Relaxed structures from a DFT study of an adlayer of NH3 on Hf/N-terminated HfN(100)

They can include metastable forms and reference structures, such as a clean host or a free molecule. Learned potentials proposed many of the starting structures, and made any amorphous part.

A slab (H3Hf40N41), relaxed in rev-vdW-DF2 with the first 40 atoms held:
84
Lattice="10.1277 0 0 0 10.1277 0 0 0 22.5" pbc="T T F"
N 0.01 0 6
Hf 5.074 0 6
N 3.048 1.013 6
Hf 8.112 1.013 6
Hf 1.023 2.026 6
N 6.087 2.026 6
Hf 4.061 3.038 6
N 9.125 3.038 6
N 2.035 4.051 6
Hf 7.099 4.051 6
Hf 0.01 5.064 6
N 5.074 5.064 6
Hf 3.048 6.077 6
N 8.112 6.077 6
N 1.023 7.089 6
Hf 6.087 7.089 6
N 4.061 8.102 6
Hf 9.125 8.102 6
Hf 2.035 9.115 6
N 7.099 9.115 6
Hf 0.01 0 8.265
N 5.074 0 8.265
Hf 3.048 1.013 8.265
N 8.112 1.013 8.265
N 1.023 2.026 8.265
Hf 6.087 2.026 8.265
N 4.061 3.038 8.265
Hf 9.125 3.038 8.265
Hf 2.035 4.051 8.265
N 7.099 4.051 8.265
N 0.01 5.064 8.265
Hf 5.074 5.064 8.265
N 3.048 6.077 8.265
Hf 8.112 6.077 8.265
Hf 1.023 7.089 8.265
N 6.087 7.089 8.265
Hf 4.061 8.102 8.265
N 9.125 8.102 8.265
N 2.035 9.115 8.265
Hf 7.099 9.115 8.265
Hf 8.11 1.014 10.527
Hf 1.021 2.023 10.527
Hf 4.061 3.038 10.528
Hf 7.101 4.053 10.527
Hf 0.012 5.062 10.527
Hf 3.056 6.092 10.537
Hf 6.072 7.097 10.537
N 4.061 8.102 10.538
Hf 9.125 8.102 10.528
Hf 2.05 9.108 10.537
Hf 5.067 10.113 10.537
N 3.048 1.014 10.553
N 6.083 2.021 10.559
N 9.125 3.038 10.554
N 2.039 4.055 10.557
N 5.075 5.063 10.554
N 8.108 6.08 10.558
N 1.022 7.089 10.554
N 7.1 9.116 10.553
N 0.014 10.124 10.558
Hf 0.009 0.001 12.716
Hf 3.046 1.019 12.713
Hf 6.088 2.026 12.717
Hf 9.126 3.038 12.713
Hf 2.035 4.051 12.714
Hf 5.075 5.056 12.713
Hf 8.112 6.076 12.716
Hf 1.016 7.087 12.713
Hf 7.107 9.116 12.713
N 5.077 0.006 12.848
N 8.113 1.014 12.847
N 1.023 2.026 12.847
N 4.06 3.038 12.846
N 7.101 4.05 12.847
N 0.009 5.063 12.848
N 6.092 7.087 12.85
Hf 4.061 8.104 12.787
N 9.125 8.102 12.846
N 3.046 6.071 12.851
N 2.029 9.118 12.85
N 4.081 8.165 15.173
H 4.54 9.027 15.493
H 4.591 7.375 15.585
H 3.132 8.16 15.565

A slab (H6Hf40N42), relaxed in rev-vdW-DF2 with the first 40 atoms held:
88
Lattice="10.1277 0 0 0 10.1277 0 0 0 22.5" pbc="T T F"
N 0.01 0 6
Hf 5.074 0 6
N 3.048 1.013 6
Hf 8.112 1.013 6
Hf 1.023 2.026 6
N 6.087 2.026 6
Hf 4.061 3.038 6
N 9.125 3.038 6
N 2.035 4.051 6
Hf 7.099 4.051 6
Hf 0.01 5.064 6
N 5.074 5.064 6
Hf 3.048 6.077 6
N 8.112 6.077 6
N 1.023 7.089 6
Hf 6.087 7.089 6
N 4.061 8.102 6
Hf 9.125 8.102 6
Hf 2.035 9.115 6
N 7.099 9.115 6
Hf 0.01 0 8.265
N 5.074 0 8.265
Hf 3.048 1.013 8.265
N 8.112 1.013 8.265
N 1.023 2.026 8.265
Hf 6.087 2.026 8.265
N 4.061 3.038 8.265
Hf 9.125 3.038 8.265
Hf 2.035 4.051 8.265
N 7.099 4.051 8.265
N 0.01 5.064 8.265
Hf 5.074 5.064 8.265
N 3.048 6.077 8.265
Hf 8.112 6.077 8.265
Hf 1.023 7.089 8.265
N 6.087 7.089 8.265
Hf 4.061 8.102 8.265
N 9.125 8.102 8.265
N 2.035 9.115 8.265
Hf 7.099 9.115 8.265
Hf 8.118 1.029 10.533
Hf 1.006 2.031 10.533
Hf 4.061 3.039 10.525
N 9.125 3.038 10.538
Hf 7.115 4.046 10.533
Hf 0.005 5.048 10.533
Hf 3.054 6.093 10.533
Hf 6.07 7.095 10.533
N 4.061 8.102 10.538
Hf 9.125 8.102 10.525
Hf 2.051 9.11 10.533
Hf 5.069 10.111 10.533
N 3.043 1.017 10.558
N 6.083 2.021 10.559
N 2.039 4.056 10.559
N 5.079 5.06 10.56
N 8.107 6.081 10.558
N 1.019 7.085 10.559
N 7.103 9.12 10.559
N 0.015 10.124 10.56
Hf 3.047 1.02 12.716
Hf 6.081 2.023 12.717
Hf 2.043 4.051 12.718
Hf 5.075 5.058 12.72
Hf 8.111 6.084 12.716
Hf 1.017 7.087 12.717
Hf 7.107 9.115 12.718
Hf 0.011 10.121 12.72
N 5.076 0.005 12.844
N 8.111 1.009 12.844
N 1.027 2.024 12.845
N 4.061 3.038 12.838
Hf 9.124 3.039 12.787
N 7.095 4.053 12.842
N 0.012 5.069 12.844
N 3.047 6.072 12.844
N 6.091 7.088 12.845
Hf 4.06 8.103 12.787
N 9.125 8.101 12.838
N 2.031 9.117 12.842
N 9.07 3.058 15.17
N 4.007 8.121 15.169
H 8.201 3.501 15.497
H 3.137 8.56 15.498
H 9.096 2.108 15.561
H 9.855 3.582 15.574
H 4.038 7.172 15.561
H 4.79 8.649 15.573

A slab (H6Hf40N42), relaxed in rev-vdW-DF2 with the first 40 atoms held:
88
Lattice="10.1277 0 0 0 10.1277 0 0 0 22.5" pbc="T T F"
N 0.01 0 6
Hf 5.074 0 6
N 3.048 1.013 6
Hf 8.112 1.013 6
Hf 1.023 2.026 6
N 6.087 2.026 6
Hf 4.061 3.038 6
N 9.125 3.038 6
N 2.035 4.051 6
Hf 7.099 4.051 6
Hf 0.01 5.064 6
N 5.074 5.064 6
Hf 3.048 6.077 6
N 8.112 6.077 6
N 1.023 7.089 6
Hf 6.087 7.089 6
N 4.061 8.102 6
Hf 9.125 8.102 6
Hf 2.035 9.115 6
N 7.099 9.115 6
Hf 0.01 0 8.265
N 5.074 0 8.265
Hf 3.048 1.013 8.265
N 8.112 1.013 8.265
N 1.023 2.026 8.265
Hf 6.087 2.026 8.265
N 4.061 3.038 8.265
Hf 9.125 3.038 8.265
Hf 2.035 4.051 8.265
N 7.099 4.051 8.265
N 0.01 5.064 8.265
Hf 5.074 5.064 8.265
N 3.048 6.077 8.265
Hf 8.112 6.077 8.265
Hf 1.023 7.089 8.265
N 6.087 7.089 8.265
Hf 4.061 8.102 8.265
N 9.125 8.102 8.265
N 2.035 9.115 8.265
Hf 7.099 9.115 8.265
Hf 8.107 0.996 10.533
Hf 1.028 2.042 10.533
Hf 4.045 3.044 10.533
N 2.036 4.051 10.538
Hf 7.099 4.051 10.525
Hf 0.026 5.059 10.533
Hf 3.043 6.061 10.533
Hf 6.092 7.106 10.533
Hf 9.109 8.107 10.533
Hf 2.036 9.115 10.525
N 7.099 9.115 10.538
Hf 5.09 10.122 10.533
N 0.014 0.004 10.557
N 3.053 1.009 10.559
N 6.082 2.029 10.559
N 9.121 3.034 10.558
N 5.078 5.069 10.56
N 8.117 6.072 10.559
N 1.018 7.094 10.559
N 4.057 8.097 10.561
Hf 0.017 0.002 12.716
Hf 3.05 1.006 12.717
Hf 6.085 2.032 12.718
Hf 9.118 3.036 12.716
Hf 5.08 5.064 12.719
Hf 8.113 6.07 12.717
Hf 1.022 7.096 12.717
Hf 4.054 8.102 12.72
N 5.07 0.001 12.845
N 8.114 1.017 12.846
N 1.021 2.021 12.846
N 4.065 3.037 12.844
Hf 2.035 4.052 12.787
N 7.099 4.051 12.839
N 0.005 5.065 12.843
N 3.049 6.081 12.841
N 6.086 7.085 12.841
N 9.13 8.101 12.843
N 2.036 9.115 12.838
Hf 7.1 9.114 12.787
N 2.042 4.118 15.17
N 7.109 9.051 15.17
H 1.091 4.233 15.544
H 2.599 4.918 15.497
H 6.49 8.305 15.509
H 8.053 8.853 15.527
H 2.441 3.271 15.591
H 6.795 9.932 15.595

A slab (H6Hf40N42), relaxed in rev-vdW-DF2 with the first 40 atoms held:
88
Lattice="10.1277 0 0 0 10.1277 0 0 0 22.5" pbc="T T F"
N 0.01 0 6
Hf 5.074 0 6
N 3.048 1.013 6
Hf 8.112 1.013 6
Hf 1.023 2.026 6
N 6.087 2.026 6
Hf 4.061 3.038 6
N 9.125 3.038 6
N 2.035 4.051 6
Hf 7.099 4.051 6
Hf 0.01 5.064 6
N 5.074 5.064 6
Hf 3.048 6.077 6
N 8.112 6.077 6
N 1.023 7.089 6
Hf 6.087 7.089 6
N 4.061 8.102 6
Hf 9.125 8.102 6
Hf 2.035 9.115 6
N 7.099 9.115 6
Hf 0.01 0 8.265
N 5.074 0 8.265
Hf 3.048 1.013 8.265
N 8.112 1.013 8.265
N 1.023 2.026 8.265
Hf 6.087 2.026 8.265
N 4.061 3.038 8.265
Hf 9.125 3.038 8.265
Hf 2.035 4.051 8.265
N 7.099 4.051 8.265
N 0.01 5.064 8.265
Hf 5.074 5.064 8.265
N 3.048 6.077 8.265
Hf 8.112 6.077 8.265
Hf 1.023 7.089 8.265
N 6.087 7.089 8.265
Hf 4.061 8.102 8.265
N 9.125 8.102 8.265
N 2.035 9.115 8.265
Hf 7.099 9.115 8.265
N 0.013 0.003 10.54
Hf 5.075 0.002 10.525
Hf 8.13 1.004 10.533
Hf 1.023 2.026 10.542
Hf 4.044 3.047 10.533
N 2.032 4.048 10.54
Hf 7.098 4.049 10.525
Hf 0.025 5.056 10.534
Hf 3.043 6.065 10.533
Hf 6.087 7.089 10.524
Hf 9.13 8.114 10.533
Hf 2.02 9.122 10.534
N 3.05 1.012 10.555
N 6.087 2.026 10.562
N 9.123 3.039 10.555
N 5.075 5.065 10.554
N 8.119 6.077 10.565
N 1.023 7.089 10.553
N 4.054 8.102 10.565
N 7.098 9.114 10.554
Hf 3.056 1.008 12.716
Hf 6.087 2.026 12.719
Hf 9.118 3.043 12.716
Hf 5.081 5.065 12.712
Hf 8.111 6.076 12.723
Hf 1.023 7.089 12.715
Hf 4.062 8.103 12.723
Hf 7.092 9.114 12.712
N 5.075 -0.001 12.839
N 8.106 1.014 12.846
N 1.023 2.026 12.85
N 4.068 3.037 12.846
Hf 2.038 4.053 12.787
N 7.098 4.052 12.839
N 0.006 5.065 12.842
N 3.052 6.081 12.839
N 6.087 7.089 12.842
N 9.121 8.098 12.839
N 2.04 9.114 12.842
Hf 0.008 10.126 12.787
N 2.06 4.153 15.171
N 10.114 10.026 15.171
H 2.513 5.027 15.471
H 9.657 9.155 15.472
H 9.604 0.679 15.602
H 2.576 3.375 15.601
H 1.11 4.153 15.563
H 0.937 10.02 15.561

A slab (H6Hf40N42), relaxed in rev-vdW-DF2 with the first 40 atoms held:
88
Lattice="10.1277 0 0 0 10.1277 0 0 0 22.5" pbc="T T F"
N 0.01 0 6
Hf 5.074 0 6
N 3.048 1.013 6
Hf 8.112 1.013 6
Hf 1.023 2.026 6
N 6.087 2.026 6
Hf 4.061 3.038 6
N 9.125 3.038 6
N 2.035 4.051 6
Hf 7.099 4.051 6
Hf 0.01 5.064 6
N 5.074 5.064 6
Hf 3.048 6.077 6
N 8.112 6.077 6
N 1.023 7.089 6
Hf 6.087 7.089 6
N 4.061 8.102 6
Hf 9.125 8.102 6
Hf 2.035 9.115 6
N 7.099 9.115 6
Hf 0.01 0 8.265
N 5.074 0 8.265
Hf 3.048 1.013 8.265
N 8.112 1.013 8.265
N 1.023 2.026 8.265
Hf 6.087 2.026 8.265
N 4.061 3.038 8.265
Hf 9.125 3.038 8.265
Hf 2.035 4.051 8.265
N 7.099 4.051 8.265
N 0.01 5.064 8.265
Hf 5.074 5.064 8.265
N 3.048 6.077 8.265
Hf 8.112 6.077 8.265
Hf 1.023 7.089 8.265
N 6.087 7.089 8.265
Hf 4.061 8.102 8.265
N 9.125 8.102 8.265
N 2.035 9.115 8.265
Hf 7.099 9.115 8.265
Hf 8.11 1.014 10.525
Hf 1.023 2.026 10.524
Hf 4.063 3.038 10.525
Hf 7.108 4.068 10.533
Hf 10.126 5.069 10.533
Hf 3.056 6.092 10.534
N 8.109 6.08 10.54
Hf 6.087 7.09 10.542
N 4.064 8.099 10.54
Hf 9.118 8.087 10.534
Hf 2.047 9.11 10.533
Hf 5.066 10.11 10.533
N 3.048 1.014 10.554
N 6.087 2.026 10.563
N 9.126 3.037 10.554
N 2.035 4.058 10.565
N 5.073 5.062 10.555
N 1.023 7.089 10.554
N 7.1 9.117 10.555
N 0.01 10.121 10.565
Hf 0.009 0.001 12.722
Hf 3.047 1.02 12.712
Hf 6.087 2.026 12.72
Hf 9.126 3.031 12.712
Hf 2.037 4.05 12.723
Hf 5.069 5.057 12.716
Hf 1.023 7.09 12.715
Hf 7.104 9.122 12.716
N 5.075 0.006 12.845
N 8.113 1.014 12.839
N 1.023 2.026 12.842
N 4.06 3.037 12.839
N 7.098 4.045 12.845
N 0.014 5.06 12.839
N 3.047 6.072 12.842
Hf 8.114 6.074 12.787
N 6.087 7.089 12.85
Hf 4.06 8.105 12.787
N 9.126 8.107 12.842
N 2.031 9.119 12.84
N 8.207 6.041 15.171
N 3.962 8.13 15.171
H 9.11 5.65 15.472
H 3.079 8.565 15.472
H 7.466 5.463 15.587
H 8.133 6.983 15.577
H 3.983 7.182 15.567
H 4.729 8.665 15.597

A slab (H9Hf40N43), relaxed in rev-vdW-DF2 with the first 40 atoms held:
92
Lattice="10.1277 0 0 0 10.1277 0 0 0 22.5" pbc="T T F"
N 0.01 0 6
Hf 5.074 0 6
N 3.048 1.013 6
Hf 8.112 1.013 6
Hf 1.023 2.026 6
N 6.087 2.026 6
Hf 4.061 3.038 6
N 9.125 3.038 6
N 2.035 4.051 6
Hf 7.099 4.051 6
Hf 0.01 5.064 6
N 5.074 5.064 6
Hf 3.048 6.077 6
N 8.112 6.077 6
N 1.023 7.089 6
Hf 6.087 7.089 6
N 4.061 8.102 6
Hf 9.125 8.102 6
Hf 2.035 9.115 6
N 7.099 9.115 6
Hf 0.01 0 8.265
N 5.074 0 8.265
Hf 3.048 1.013 8.265
N 8.112 1.013 8.265
N 1.023 2.026 8.265
Hf 6.087 2.026 8.265
N 4.061 3.038 8.265
Hf 9.125 3.038 8.265
Hf 2.035 4.051 8.265
N 7.099 4.051 8.265
N 0.01 5.064 8.265
Hf 5.074 5.064 8.265
N 3.048 6.077 8.265
Hf 8.112 6.077 8.265
Hf 1.023 7.089 8.265
N 6.087 7.089 8.265
Hf 4.061 8.102 8.265
N 9.125 8.102 8.265
N 2.035 9.115 8.265
Hf 7.099 9.115 8.265
Hf 8.094 1.02 10.531
Hf 1.023 2.026 10.522
N 6.087 2.025 10.543
Hf 4.079 3.031 10.531
Hf 7.101 4.055 10.538
Hf 10.124 5.07 10.53
Hf 3.055 6.089 10.53
N 8.106 6.077 10.544
Hf 6.087 7.09 10.54
N 4.068 8.102 10.544
Hf 9.118 8.09 10.53
Hf 2.049 9.109 10.529
Hf 5.073 10.124 10.539
N 3.046 1.014 10.554
N 9.127 3.037 10.555
N 2.039 4.054 10.571
N 5.073 5.064 10.555
N 1.023 7.089 10.553
N 7.1 9.116 10.557
N 0.007 10.124 10.57
Hf 0.009 0.001 12.726
Hf 3.041 1.017 12.711
Hf 9.133 3.033 12.713
Hf 2.036 4.051 12.729
Hf 5.07 5.062 12.718
Hf 1.023 7.089 12.711
Hf 7.105 9.116 12.722
N 5.072 0.001 12.842
N 8.117 1.013 12.837
N 1.022 2.025 12.835
Hf 6.086 2.027 12.788
N 4.056 3.038 12.836
N 7.101 4.051 12.842
N 0.015 5.062 12.836
N 3.046 6.074 12.831
Hf 8.117 6.075 12.79
N 6.087 7.089 12.842
Hf 4.057 8.102 12.79
N 9.128 8.105 12.832
N 2.031 9.117 12.837
N 6.062 2.034 15.173
N 8.213 6.152 15.173
N 3.965 8.03 15.172
H 5.18 2.427 15.531
H 8.992 5.583 15.533
H 3.781 7.065 15.486
H 8.376 7.122 15.482
H 3.204 8.618 15.537
H 6.16 1.084 15.558
H 6.827 2.599 15.566
H 7.353 5.827 15.632
H 4.838 8.337 15.623

A slab (H9Hf40N43), relaxed in rev-vdW-DF2 with the first 40 atoms held:
92
Lattice="10.1277 0 0 0 10.1277 0 0 0 22.5" pbc="T T F"
N 0.01 0 6
Hf 5.074 0 6
N 3.048 1.013 6
Hf 8.112 1.013 6
Hf 1.023 2.026 6
N 6.087 2.026 6
Hf 4.061 3.038 6
N 9.125 3.038 6
N 2.035 4.051 6
Hf 7.099 4.051 6
Hf 0.01 5.064 6
N 5.074 5.064 6
Hf 3.048 6.077 6
N 8.112 6.077 6
N 1.023 7.089 6
Hf 6.087 7.089 6
N 4.061 8.102 6
Hf 9.125 8.102 6
Hf 2.035 9.115 6
N 7.099 9.115 6
Hf 0.01 0 8.265
N 5.074 0 8.265
Hf 3.048 1.013 8.265
N 8.112 1.013 8.265
N 1.023 2.026 8.265
Hf 6.087 2.026 8.265
N 4.061 3.038 8.265
Hf 9.125 3.038 8.265
Hf 2.035 4.051 8.265
N 7.099 4.051 8.265
N 0.01 5.064 8.265
Hf 5.074 5.064 8.265
N 3.048 6.077 8.265
Hf 8.112 6.077 8.265
Hf 1.023 7.089 8.265
N 6.087 7.089 8.265
Hf 4.061 8.102 8.265
N 9.125 8.102 8.265
N 2.035 9.115 8.265
Hf 7.099 9.115 8.265
N 0.01 0.006 10.544
Hf 5.082 0.018 10.53
Hf 8.116 1.011 10.539
Hf 1.023 2.026 10.54
N 6.086 2.026 10.543
Hf 4.057 3.039 10.538
N 2.035 4.044 10.544
Hf 7.092 4.034 10.531
Hf 0.022 5.058 10.53
Hf 3.042 6.063 10.529
Hf 6.087 7.089 10.522
Hf 9.131 8.116 10.53
Hf 2.024 9.122 10.53
N 3.049 1.012 10.557
N 9.125 3.039 10.555
N 5.075 5.066 10.555
N 8.116 6.073 10.57
N 1.023 7.09 10.553
N 4.058 8.106 10.57
N 7.098 9.113 10.554
Hf 3.049 1.007 12.723
Hf 9.123 3.043 12.717
Hf 5.078 5.072 12.712
Hf 8.111 6.076 12.727
Hf 1.023 7.089 12.711
Hf 4.061 8.104 12.727
Hf 7.094 9.107 12.712
N 8.111 1.011 12.843
N 1.022 2.026 12.842
Hf 6.088 2.026 12.788
N 4.062 3.04 12.841
Hf 2.036 4.056 12.79
N 7.099 4.056 12.837
N 0.007 5.066 12.832
N 3.05 6.082 12.837
N 6.087 7.09 12.835
N 9.123 8.097 12.837
N 2.038 9.111 12.83
Hf 0.009 10.122 12.79
N 5.075 10.123 12.836
N 6.093 2.027 15.174
N 1.982 4.143 15.173
N 0.103 10.022 15.173
H 6.838 1.425 15.548
H 1.023 4.335 15.499
H 2.582 4.898 15.532
H 9.653 9.254 15.54
H 1.075 9.841 15.467
H 9.929 0.76 15.639
H 5.201 1.681 15.557
H 6.251 2.97 15.552
H 2.287 3.267 15.616

A slab (H9Hf40N43), relaxed in rev-vdW-DF2 with the first 40 atoms held:
92
Lattice="10.1277 0 0 0 10.1277 0 0 0 22.5" pbc="T T F"
N 0.01 0 6
Hf 5.074 0 6
N 3.048 1.013 6
Hf 8.112 1.013 6
Hf 1.023 2.026 6
N 6.087 2.026 6
Hf 4.061 3.038 6
N 9.125 3.038 6
N 2.035 4.051 6
Hf 7.099 4.051 6
Hf 0.01 5.064 6
N 5.074 5.064 6
Hf 3.048 6.077 6
N 8.112 6.077 6
N 1.023 7.089 6
Hf 6.087 7.089 6
N 4.061 8.102 6
Hf 9.125 8.102 6
Hf 2.035 9.115 6
N 7.099 9.115 6
Hf 0.01 0 8.265
N 5.074 0 8.265
Hf 3.048 1.013 8.265
N 8.112 1.013 8.265
N 1.023 2.026 8.265
Hf 6.087 2.026 8.265
N 4.061 3.038 8.265
Hf 9.125 3.038 8.265
Hf 2.035 4.051 8.265
N 7.099 4.051 8.265
N 0.01 5.064 8.265
Hf 5.074 5.064 8.265
N 3.048 6.077 8.265
Hf 8.112 6.077 8.265
Hf 1.023 7.089 8.265
N 6.087 7.089 8.265
Hf 4.061 8.102 8.265
N 9.125 8.102 8.265
N 2.035 9.115 8.265
Hf 7.099 9.115 8.265
Hf 8.118 1.031 10.529
Hf 1.011 2.03 10.528
N 9.121 3.042 10.541
Hf 4.068 3.053 10.529
Hf 7.101 4.052 10.538
Hf 0.004 5.048 10.531
N 5.078 5.06 10.541
Hf 3.067 6.087 10.538
Hf 6.065 7.079 10.539
N 4.06 8.104 10.539
Hf 9.123 8.102 10.523
Hf 2.05 9.108 10.529
Hf 5.068 10.112 10.529
N 3.047 1.021 10.568
N 6.083 2.019 10.563
N 2.038 4.056 10.557
N 8.108 6.08 10.56
N 1.023 7.082 10.565
N 7.1 9.116 10.562
N 0.015 10.123 10.559
Hf 3.046 1.022 12.727
Hf 6.083 2.016 12.724
Hf 2.034 4.053 12.717
Hf 8.116 6.085 12.72
Hf 1.016 7.088 12.723
Hf 7.107 9.115 12.719
Hf 0.011 10.121 12.714
N 5.076 0.003 12.826
N 8.112 1.007 12.839
N 1.025 2.024 12.833
N 4.059 3.036 12.824
Hf 9.127 3.035 12.788
N 7.099 4.049 12.843
N 0.009 5.067 12.838
Hf 5.071 5.062 12.788
N 3.042 6.075 12.844
N 6.092 7.092 12.847
Hf 4.062 8.106 12.787
N 9.127 8.104 12.834
N 2.031 9.118 12.838
N 9.222 3.003 15.169
N 4.985 4.898 15.168
N 4.098 8.278 15.167
H 5.025 3.899 15.421
H 4.059 9.278 15.413
H 10.11 2.581 15.473
H 4.095 5.256 15.544
H 8.46 2.454 15.587
H 9.183 3.949 15.571
H 3.306 7.821 15.638
H 4.968 7.912 15.577
H 5.755 5.367 15.665

A slab (H9Hf40N43), relaxed in rev-vdW-DF2 with the first 40 atoms held:
92
Lattice="10.1277 0 0 0 10.1277 0 0 0 22.5" pbc="T T F"
N 0.01 0 6
Hf 5.074 0 6
N 3.048 1.013 6
Hf 8.112 1.013 6
Hf 1.023 2.026 6
N 6.087 2.026 6
Hf 4.061 3.038 6
N 9.125 3.038 6
N 2.035 4.051 6
Hf 7.099 4.051 6
Hf 0.01 5.064 6
N 5.074 5.064 6
Hf 3.048 6.077 6
N 8.112 6.077 6
N 1.023 7.089 6
Hf 6.087 7.089 6
N 4.061 8.102 6
Hf 9.125 8.102 6
Hf 2.035 9.115 6
N 7.099 9.115 6
Hf 0.01 0 8.265
N 5.074 0 8.265
Hf 3.048 1.013 8.265
N 8.112 1.013 8.265
N 1.023 2.026 8.265
Hf 6.087 2.026 8.265
N 4.061 3.038 8.265
Hf 9.125 3.038 8.265
Hf 2.035 4.051 8.265
N 7.099 4.051 8.265
N 0.01 5.064 8.265
Hf 5.074 5.064 8.265
N 3.048 6.077 8.265
Hf 8.112 6.077 8.265
Hf 1.023 7.089 8.265
N 6.087 7.089 8.265
Hf 4.061 8.102 8.265
N 9.125 8.102 8.265
N 2.035 9.115 8.265
Hf 7.099 9.115 8.265
N 0.01 0.006 10.544
Hf 5.082 0.018 10.531
Hf 8.116 1.012 10.538
Hf 1.023 2.025 10.54
N 6.087 2.026 10.543
Hf 4.057 3.039 10.539
N 2.035 4.044 10.544
Hf 7.092 4.034 10.531
Hf 0.022 5.058 10.53
Hf 3.042 6.063 10.529
Hf 6.087 7.089 10.522
Hf 9.131 8.116 10.53
Hf 2.024 9.122 10.53
N 3.049 1.012 10.557
N 9.125 3.04 10.555
N 5.075 5.066 10.554
N 8.116 6.073 10.571
N 1.023 7.09 10.553
N 4.058 8.106 10.57
N 7.098 9.113 10.555
Hf 3.05 1.007 12.722
Hf 9.124 3.043 12.717
Hf 5.078 5.071 12.712
Hf 8.112 6.076 12.729
Hf 1.023 7.089 12.711
Hf 4.062 8.103 12.726
Hf 7.094 9.107 12.713
N 8.112 1.011 12.842
N 1.022 2.026 12.842
Hf 6.088 2.026 12.788
N 4.062 3.04 12.842
Hf 2.036 4.056 12.79
N 7.099 4.056 12.836
N 0.007 5.066 12.831
N 3.051 6.082 12.837
N 6.087 7.09 12.835
N 9.124 8.097 12.836
N 2.038 9.112 12.831
Hf 0.009 10.122 12.79
N 5.075 10.123 12.837
N 6.095 2.044 15.173
N 1.97 4.147 15.173
N 0.092 10.024 15.173
H 6.416 2.952 15.537
H 1.012 4.351 15.49
H 2.576 4.895 15.536
H 9.648 9.248 15.535
H 1.063 9.854 15.476
H 9.903 0.758 15.636
H 6.721 1.325 15.56
H 5.157 1.865 15.559
H 2.26 3.267 15.62

A slab (H12Hf40N44), relaxed in rev-vdW-DF2 with the first 40 atoms held:
96
Lattice="10.1277 0 0 0 10.1277 0 0 0 22.5" pbc="T T F"
N 0.01 0 6
Hf 5.074 0 6
N 3.048 1.013 6
Hf 8.112 1.013 6
Hf 1.023 2.026 6
N 6.087 2.026 6
Hf 4.061 3.038 6
N 9.125 3.038 6
N 2.035 4.051 6
Hf 7.099 4.051 6
Hf 0.01 5.064 6
N 5.074 5.064 6
Hf 3.048 6.077 6
N 8.112 6.077 6
N 1.023 7.089 6
Hf 6.087 7.089 6
N 4.061 8.102 6
Hf 9.125 8.102 6
Hf 2.035 9.115 6
N 7.099 9.115 6
Hf 0.01 0 8.265
N 5.074 0 8.265
Hf 3.048 1.013 8.265
N 8.112 1.013 8.265
N 1.023 2.026 8.265
Hf 6.087 2.026 8.265
N 4.061 3.038 8.265
Hf 9.125 3.038 8.265
Hf 2.035 4.051 8.265
N 7.099 4.051 8.265
N 0.01 5.064 8.265
Hf 5.074 5.064 8.265
N 3.048 6.077 8.265
Hf 8.112 6.077 8.265
Hf 1.023 7.089 8.265
N 6.087 7.089 8.265
Hf 4.061 8.102 8.265
N 9.125 8.102 8.265
N 2.035 9.115 8.265
Hf 7.099 9.115 8.265
Hf 5.07 0 10.536
N 3.051 1.009 10.548
Hf 8.106 0.998 10.527
Hf 1.037 2.019 10.527
Hf 4.061 3.038 10.534
Hf 7.085 4.058 10.527
Hf 0.017 5.078 10.527
N 5.071 5.068 10.548
Hf 3.052 6.077 10.536
N 1.027 7.092 10.548
Hf 6.086 7.094 10.536
Hf 9.125 8.102 10.534
Hf 2.036 9.111 10.536
N 7.096 9.112 10.548
N 0.01 0.002 10.554
N 6.088 2.026 10.554
N 9.125 3.038 10.575
N 2.034 4.051 10.554
N 8.112 6.075 10.554
N 4.061 8.102 10.56
Hf 0.008 0.005 12.711
Hf 6.092 2.027 12.711
Hf 9.125 3.038 12.733
Hf 2.03 4.049 12.711
Hf 8.114 6.071 12.711
Hf 4.061 8.102 12.731
N 5.075 0.003 12.833
Hf 3.045 1.017 12.791
N 8.113 1.017 12.83
N 1.018 2.026 12.829
N 4.061 3.038 12.838
N 7.104 4.051 12.83
N 0.01 5.06 12.829
Hf 5.077 5.06 12.791
N 3.047 6.074 12.833
Hf 1.018 7.086 12.791
N 6.089 7.089 12.833
N 9.125 8.102 12.838
N 2.033 9.116 12.833
Hf 7.104 9.118 12.791
N 2.979 0.994 15.176
N 5.14 5.084 15.176
N 1.048 7.02 15.176
N 7.072 9.183 15.176
H 3.08 0.031 15.535
H 2.082 1.361 15.524
H 6.041 4.729 15.526
H 5.024 6.045 15.535
H 0.727 6.104 15.524
H 2.005 7.168 15.533
H 6.111 9.051 15.53
H 7.408 10.092 15.526
H 3.725 1.555 15.608
H 4.4 4.513 15.606
H 0.451 7.736 15.611
H 7.654 8.455 15.612
